Relaxed structures: Ibam Ba2ZnSb2(011) on P63/mmc MoS2(0001)

2 cells of Ba2ZnSb2(011) on 13 of MoS2(0001), with [11-1] along [5-4-10]; the film is strained by +3.4% and −3.5% in the plane and +0.5% along its normal. The learned potential PET-MAD placed the film on the substrate, for up to three pairs of terminations. DFT then relaxed up to 6 Å on each side of the interface, with the rest of the substrate held and the rest of the film rigid, and the same atoms of each slab alone.

The interface (32 Ba, 52 Mo, 104 S, 32 Sb and 16 Zn atoms), relaxed in r2SCAN+rVV10:
236
Lattice="-1.5874 8.2483 0 -12.6991 -5.4989 0 0 0 61.44" pbc="T T F"
S -11.113 -4.581 6.88
S -12.7 -1.832 6.88
S -9.525 -1.832 6.88
S -6.351 -1.832 6.88
S -11.113 0.918 6.88
S -7.938 0.918 6.88
S -4.763 0.918 6.88
S -1.589 0.918 6.88
S -9.525 3.667 6.88
S -6.351 3.667 6.88
S -3.176 3.667 6.88
S -4.763 6.417 6.88
S -1.589 6.417 6.88
Mo -12.701 -3.666 8.435
Mo -9.527 -3.666 8.435
Mo -11.114 -0.916 8.435
Mo -7.939 -0.916 8.435
Mo -4.764 -0.916 8.435
Mo -12.701 1.833 8.435
Mo -9.527 1.833 8.435
Mo -6.352 1.833 8.435
Mo -3.177 1.833 8.435
Mo -7.939 4.583 8.435
Mo -4.764 4.583 8.435
Mo -1.59 4.583 8.435
Mo -3.177 7.332 8.435
S -11.114 -4.58 9.991
S -12.701 -1.831 9.991
S -9.526 -1.831 9.991
S -6.352 -1.831 9.991
S -11.114 0.918 9.991
S -7.939 0.918 9.991
S -4.764 0.918 9.991
S -1.589 0.918 9.991
S -9.526 3.668 9.991
S -6.352 3.668 9.991
S -3.177 3.668 9.991
S -4.764 6.417 9.991
S -1.589 6.417 9.991
S -12.699 -3.666 13.041
S -9.524 -3.666 13.041
S -11.112 -0.916 13.041
S -7.937 -0.916 13.041
S -4.762 -0.916 13.041
S -12.699 1.833 13.041
S -9.524 1.833 13.041
S -6.349 1.833 13.041
S -3.175 1.833 13.041
S -7.937 4.582 13.041
S -4.762 4.582 13.041
S -1.587 4.582 13.041
S -3.175 7.332 13.041
Mo -11.112 -4.582 14.596
Mo -12.699 -1.833 14.596
Mo -9.524 -1.833 14.596
Mo -6.35 -1.833 14.596
Mo -11.112 0.916 14.596
Mo -7.937 0.917 14.596
Mo -4.762 0.916 14.596
Mo -1.587 0.916 14.596
Mo -9.524 3.666 14.596
Mo -6.35 3.666 14.596
Mo -3.175 3.666 14.596
Mo -4.762 6.415 14.596
Mo -1.587 6.415 14.596
S -12.699 -3.666 16.152
S -9.524 -3.666 16.152
S -11.112 -0.916 16.152
S -7.937 -0.916 16.152
S -4.762 -0.916 16.152
S -12.699 1.833 16.152
S -9.524 1.833 16.152
S -6.349 1.833 16.152
S -3.175 1.833 16.152
S -7.937 4.582 16.152
S -4.762 4.582 16.152
S -1.587 4.582 16.152
S -3.175 7.332 16.152
S -11.112 -4.582 19.242
S -12.699 -1.833 19.242
S -9.524 -1.833 19.242
S -6.35 -1.833 19.242
S -11.112 0.916 19.242
S -7.937 0.917 19.242
S -4.762 0.916 19.242
S -1.587 0.916 19.242
S -9.524 3.666 19.242
S -6.35 3.666 19.242
S -3.175 3.666 19.242
S -4.762 6.415 19.242
S -1.587 6.415 19.242
Mo -12.699 -3.666 20.798
Mo -9.524 -3.666 20.798
Mo -11.112 -0.916 20.798
Mo -7.937 -0.916 20.798
Mo -4.762 -0.916 20.798
Mo -12.699 1.833 20.798
Mo -9.524 1.833 20.798
Mo -6.349 1.833 20.798
Mo -3.175 1.833 20.798
Mo -7.937 4.582 20.798
Mo -4.762 4.582 20.798
Mo -1.587 4.582 20.798
Mo -3.175 7.332 20.798
S -11.112 -4.582 22.353
S -12.699 -1.833 22.353
S -9.524 -1.833 22.353
S -6.35 -1.833 22.353
S -11.112 0.916 22.353
S -7.937 0.917 22.353
S -4.762 0.916 22.353
S -1.587 0.916 22.353
S -9.524 3.666 22.353
S -6.35 3.666 22.353
S -3.175 3.666 22.353
S -4.762 6.415 22.353
S -1.587 6.415 22.353
S -12.719 -3.701 25.397
S -9.539 -3.693 25.423
S -11.12 -0.947 25.415
S -12.721 1.804 25.423
S -9.519 1.795 25.431
S -7.926 4.56 25.446
S -1.601 4.55 25.44
S -3.196 7.297 25.449
S -7.933 -0.941 25.459
S -4.775 -0.944 25.48
S -6.358 1.801 25.476
S -3.194 1.789 25.463
S -4.773 4.55 25.457
Mo -11.154 -4.605 26.971
Mo -12.693 -1.892 26.977
Mo -9.544 -1.854 26.986
Mo -6.36 -1.873 27.03
Mo -11.124 0.891 26.964
Mo -7.957 0.889 27.021
Mo -4.779 0.885 27.031
Mo -1.572 0.89 26.988
Mo -9.528 3.628 26.964
Mo -6.357 3.639 27.03
Mo -3.181 3.629 26.997
Mo -4.771 6.38 27.022
Mo -1.596 6.395 26.995
S -9.563 -3.708 28.504
S -11.13 -0.936 28.545
S -12.702 1.807 28.548
S -1.554 4.558 28.529
S -12.689 -3.682 28.561
S -7.97 -0.952 28.572
S -4.768 -0.955 28.604
S -9.562 1.807 28.571
S -6.375 1.8 28.591
S -3.163 1.787 28.589
S -7.956 4.542 28.564
S -4.758 4.555 28.57
S -3.17 7.307 28.576
Ba -8.222 -3.103 31.228
Zn -6.695 1.979 31.159
Sb -11.86 -2.673 31.315
Ba -2.896 3.764 31.261
Sb -6.357 4.467 31.426
Ba -10.935 0.484 31.786
Ba -3.756 -0.659 31.995
Zn -12.886 3.219 32.055
Sb -7.316 -0.065 32.554
Sb -1.755 6.727 32.612
Sb -10.892 3.303 33.959
Sb -3.725 2.047 34.134
Ba -7.23 3.09 34.366
Ba -12.966 -3.716 34.454
Zn -5.667 0.221 34.798
Zn -12.848 1.506 34.803
Ba -8.483 -1.711 35.583
Ba -2.945 5.179 35.633
Sb -6.412 6.111 35.808
Sb -11.895 -0.781 35.867
Sb -7.075 1.144 37.137
Sb -14.218 2.519 37.137
Ba -3.413 0.711 37.307
Ba -10.556 2.085 37.307
Zn -6.141 -1.251 38.041
Zn -13.285 0.124 38.041
Ba -11.725 -2.74 38.781
Ba -6.169 4.134 38.781
Sb -8.063 -3.089 38.916
Sb -2.507 3.784 38.916
Sb -4.607 -0.902 40.315
Sb -11.751 0.473 40.315
Ba -8.08 0.123 40.451
Ba -2.524 6.997 40.451
Zn -6.533 -2.742 41.187
Zn -0.977 4.131 41.187
Ba -3.711 2.172 41.919
Ba -10.854 3.546 41.919
Sb -12.744 -3.762 42.089
Sb -7.188 3.111 42.089
Sb -7.847 -1.799 43.42
Sb -2.291 5.074 43.42
Ba -11.328 -0.858 43.59
Ba -5.773 6.015 43.59
Zn -1.358 2.679 44.323
Zn -8.501 4.054 44.323
Ba -6.942 1.19 45.063
Ba -14.085 2.565 45.063
Sb -3.28 0.841 45.198
Sb -10.423 2.216 45.198
Sb -12.523 -2.471 46.597
Sb -6.967 4.402 46.597
Ba -8.853 -2.82 46.733
Ba -3.297 4.053 46.733
Zn -1.749 1.188 47.469
Zn -8.893 2.563 47.469
Ba -4.483 -0.772 48.201
Ba -11.627 0.603 48.201
Sb -7.96 0.168 48.371
Sb -2.405 7.041 48.371
Sb -3.064 2.131 49.702
Sb -10.207 3.505 49.702
Ba -12.089 -3.762 49.867
Ba -6.534 3.112 49.867
Zn -2.083 -0.265 50.614
Zn -9.227 1.11 50.614
Ba -7.587 -1.806 51.26
Ba -2.031 5.068 51.26
Sb -11.15 -0.641 51.59
Sb -5.594 6.232 51.59
Sb -0.526 0.145 52.841
Sb -7.669 1.52 52.841
Ba -3.953 1.218 52.981
Ba -11.096 2.593 52.981
Zn -9.163 -0.49 53.708
Zn -3.608 6.383 53.708
Ba -12.251 -2.359 54.435
Ba -6.695 4.514 54.435
Sb -8.655 -2.778 54.677
Sb -3.099 4.096 54.677

The strained slab of Ibam Ba2ZnSb2(011) alone (32 Ba, 32 Sb and 16 Zn atoms), relaxed in r2SCAN+rVV10:
80
Lattice="-1.5874 8.2483 0 -12.6991 -5.4989 0 0 0 38.4" pbc="T T F"
Sb -6.54 4.027 7.249
Sb -12.071 -2.959 7.341
Ba -8.511 -3.383 7.517
Ba -2.912 3.467 7.621
Zn -6.862 1.621 7.716
Zn -13.101 3.007 8.303
Ba -4.007 -1.285 8.976
Ba -11.18 -0.043 9.011
Sb -7.484 -0.415 9.107
Sb -1.894 6.495 9.142
Sb -11.029 3.17 10.391
Sb -3.833 1.857 10.541
Ba -7.314 2.983 10.687
Ba -0.322 1.622 10.777
Zn -5.825 0.122 11.347
Zn -13.005 1.445 11.364
Ba -8.528 -1.936 12.114
Ba -2.983 4.957 12.125
Sb -11.951 -0.925 12.325
Sb -6.447 5.963 12.27
Sb -7.14 1.024 13.605
Sb -1.584 7.898 13.605
Ba -3.478 0.591 13.775
Ba -10.621 1.965 13.775
Zn -6.207 -1.371 14.508
Zn -13.35 0.004 14.508
Ba -11.791 -2.86 15.248
Ba -6.235 4.013 15.248
Sb -8.129 -3.209 15.383
Sb -2.573 3.664 15.383
Sb -4.673 -1.022 16.782
Sb -11.816 0.352 16.782
Ba -8.146 0.003 16.918
Ba -2.59 6.877 16.918
Zn -1.043 4.011 17.654
Zn -8.186 5.386 17.654
Ba -3.776 2.052 18.386
Ba -10.92 3.426 18.386
Sb -12.809 -3.882 18.556
Sb -7.254 2.991 18.556
Sb -7.913 -1.92 19.887
Sb -2.357 4.954 19.887
Ba -11.394 -0.978 20.057
Ba -5.838 5.895 20.057
Zn -1.424 2.559 20.79
Zn -8.567 3.934 20.79
Ba -7.008 1.07 21.53
Ba -14.151 2.445 21.53
Sb -3.345 0.721 21.666
Sb -10.489 2.095 21.666
Sb -12.589 -2.591 23.064
Sb -7.033 4.282 23.064
Ba -8.918 -2.941 23.201
Ba -3.362 3.933 23.201
Zn -1.815 1.068 23.937
Zn -8.958 2.442 23.937
Ba -4.549 -0.892 24.668
Ba -11.692 0.483 24.668
Sb -8.026 0.048 24.838
Sb -2.47 6.921 24.838
Sb -3.13 2.01 26.169
Sb -10.273 3.385 26.169
Ba -12.155 -3.882 26.334
Ba -6.599 2.992 26.334
Zn -2.149 -0.385 27.081
Zn -9.292 0.99 27.081
Ba -7.653 -1.926 27.727
Ba -2.097 4.948 27.727
Sb -11.216 -0.761 28.057
Sb -5.66 6.112 28.057
Sb -0.592 0.025 29.309
Sb -7.735 1.4 29.309
Ba -4.018 1.098 29.449
Ba -11.162 2.473 29.449
Zn -9.229 -0.611 30.175
Zn -3.673 6.263 30.175
Ba -12.316 -2.479 30.902
Ba -6.76 4.394 30.902
Sb -8.72 -2.898 31.145
Sb -3.164 3.976 31.145
